Relaxed surfaces of Ga2SnTe (I-42d)

Miller indices refer to the conventional cell with roughly a = 6.3 Å, c = 12.7 Å. A slab's termination, or an adsorbate's site, needn't be the most stable one. Unless it was free, the lattice is the bulk crystal's, which may come from another functional.

A (110) slab with H added as an adsorbate (8 Ga, 1 H, 4 Sn and 4 Te atoms, net moment 1 μB), relaxed in r2SCAN with the first 8 atoms held:
17
Lattice="7.6288 0 0 -2.6007 7.1718 0 0 0 21.0126" pbc="T T F"
Sn 2.738 3.549 5.479
Te 7.5 0.044 5.869
Ga 0.437 2.608 6.499
Ga 2.566 5.997 6.506
Ga 3.598 2.703 7.911
Sn 3.638 0.076 8.209
Te 6.215 3.675 8.197
Ga -1.466 6.448 8.164
Sn 7.443 0.091 10.306
Te 2.42 3.673 10.295
Ga 2.326 6.45 10.371
Ga -0.15 2.741 10.527
Ga -1.188 6.192 12.088
Ga 3.678 2.707 12.559
Sn 6.168 3.653 12.665
Te 1.176 7.167 12.708
H 2.633 3.066 13.662

A (110) slab with H added as an adsorbate (8 Ga, 1 H, 4 Sn and 4 Te atoms, net moment 1 μB), relaxed in r2SCAN with the first 8 atoms held:
17
Lattice="7.6288 0 0 -2.6007 7.1718 0 0 0 21.0126" pbc="T T F"
Sn 2.738 3.549 5.479
Te 7.5 0.044 5.869
Ga 0.437 2.608 6.499
Ga 2.566 5.997 6.506
Ga 3.598 2.703 7.911
Sn 3.638 0.076 8.209
Te 6.215 3.675 8.197
Ga -1.466 6.448 8.164
Te 2.332 3.688 10.287
Sn 4.887 7.149 10.341
Ga 2.343 6.477 10.364
Ga -0.243 2.624 10.533
Ga 4.153 2.671 11.995
Sn -1.258 3.94 12.633
Ga -1.469 6.647 12.587
Te 3.753 0.142 12.66
H 0.583 0.055 13.929

A (110) slab (8 Ga, 4 Sn and 4 Te atoms), relaxed in r2SCAN with the first 8 atoms held:
16
Lattice="7.6288 0 0 -2.6007 7.1718 0 0 0 21.0126" pbc="T T F"
Sn 2.738 3.549 5.479
Te 7.5 0.044 5.869
Ga 0.437 2.608 6.499
Ga 2.566 5.997 6.506
Ga 3.598 2.703 7.911
Sn 3.638 0.076 8.209
Te 6.215 3.675 8.197
Ga -1.466 6.448 8.164
Sn 7.453 0.072 10.301
Te 2.398 3.673 10.31
Ga 2.349 6.443 10.347
Ga -0.218 2.701 10.601
Ga 4.251 2.621 12.014
Ga -1.237 6.002 12.005
Te 3.694 0.053 12.642
Sn -1.071 3.553 13.033

A (110) slab (8 Ga, 4 Sn and 4 Te atoms), relaxed in HSE06+D4 with the first 8 atoms held:
16
Lattice="7.6288 0 0 -2.6007 7.1718 0 0 0 21.0126" pbc="T T F"
Sn 2.738 3.549 5.479
Te 7.5 0.044 5.869
Ga 0.437 2.608 6.499
Ga 2.566 5.997 6.506
Ga 3.598 2.703 7.911
Sn 3.638 0.076 8.209
Te 6.215 3.675 8.197
Ga -1.466 6.448 8.164
Sn 7.442 0.093 10.272
Te 2.384 3.672 10.284
Ga 2.362 6.428 10.313
Ga -0.222 2.713 10.549
Ga 4.255 2.599 11.931
Ga -1.247 5.992 11.928
Te 3.682 0.043 12.565
Sn -1.078 3.554 12.97

A (110) slab with H added as an adsorbate (8 Ga, 1 H, 4 Sn and 4 Te atoms, net moment 1 μB), relaxed in HSE06+D4 with the first 8 atoms held:
17
Lattice="7.6288 0 0 -2.6007 7.1718 0 0 0 21.0126" pbc="T T F"
Sn 2.738 3.549 5.479
Te 7.5 0.044 5.869
Ga 0.437 2.608 6.499
Ga 2.566 5.997 6.506
Ga 3.598 2.703 7.911
Sn 3.638 0.076 8.209
Te 6.215 3.675 8.197
Ga -1.466 6.448 8.164
Sn 7.421 0.093 10.267
Te 2.399 3.675 10.26
Ga 2.336 6.431 10.337
Ga -0.151 2.721 10.458
Ga -1.183 6.205 12.006
Ga 3.651 2.7 12.487
Sn 6.122 3.675 12.525
Te 1.174 7.165 12.64
H 2.616 3.039 13.613
